Relaxed structures: CdFeC2O6

In CdFeC2O6, one C atom in 8 was replaced by B or Ge. All runs used one cell of 40 atoms, in which the atoms and the lattice relaxed.

CdFeC2O6 (R-3), spin-polarized, relaxed in PBEsol (VASP):
{"group": "R-3", "cell": {"a": 4.825, "c": 15.431}, "sites": [["C", "6c", 0, 0, 0.2451], ["Cd", "3a", 0, 0, 0], ["Fe", "3b", 0, 0, 0.5], ["O", "18f", 0.0241, 0.7444, 0.2452]]}

B substituting for C in CdFeC2O6 (R-3), 1 in 8, spin-polarized, relaxed in r2SCAN (VASP):
{"group": "R3", "cell": {"a": 9.645, "c": 15.602}, "sites": [["B", "3a", 0, 0, 0.2438], ["C", "3a", 0, 0, 0.756], ["C", "9b", 0.0001, 0.4983, 0.2446], ["C", "9b", 0.1655, 0.3338, 0.0884], ["Cd", "3a", 0, 0, 0.0004], ["Cd", "9b", 0.0051, 0.5047, 0.9981], ["Fe", "3a", 0, 0, 0.5009], ["Fe", "9b", 0.1661, 0.8276, 0.8359], ["O", "9b", 0.0114, 0.6375, 0.7535], ["O", "9b", 0.0149, 0.1411, 0.7553], ["O", "9b", 0.0255, 0.207, 0.0862], ["O", "9b", 0.0371, 0.3439, 0.5791], ["O", "9b", 0.0405, 0.8465, 0.5778], ["O", "9b", 0.1511, 0.1331, 0.245], ["O", "9b", 0.1575, 0.6963, 0.5782], ["O", "9b", 0.1775, 0.4732, 0.0909]]}

B substituting for C in CdFeC2O6 (R-3), 1 in 8, spin-polarized, relaxed in PBEsol (VASP):
{"group": "R3", "cell": {"a": 9.623, "c": 15.497}, "sites": [["B", "3a", 0, 0, 0.2438], ["C", "3a", 0, 0, 0.7559], ["C", "9b", 0.0005, 0.4983, 0.2444], ["C", "9b", 0.1657, 0.334, 0.0886], ["Cd", "3a", 0, 0, 0.0005], ["Cd", "9b", 0.0046, 0.5045, 0.9984], ["Fe", "3a", 0, 0, 0.501], ["Fe", "9b", 0.166, 0.8276, 0.8361], ["O", "9b", 0.0113, 0.6383, 0.7544], ["O", "9b", 0.015, 0.1417, 0.7552], ["O", "9b", 0.0249, 0.2064, 0.0865], ["O", "9b", 0.0359, 0.3434, 0.5781], ["O", "9b", 0.0398, 0.8468, 0.5782], ["O", "9b", 0.1517, 0.1338, 0.245], ["O", "9b", 0.1576, 0.6959, 0.5779], ["O", "9b", 0.1779, 0.4743, 0.0902]]}
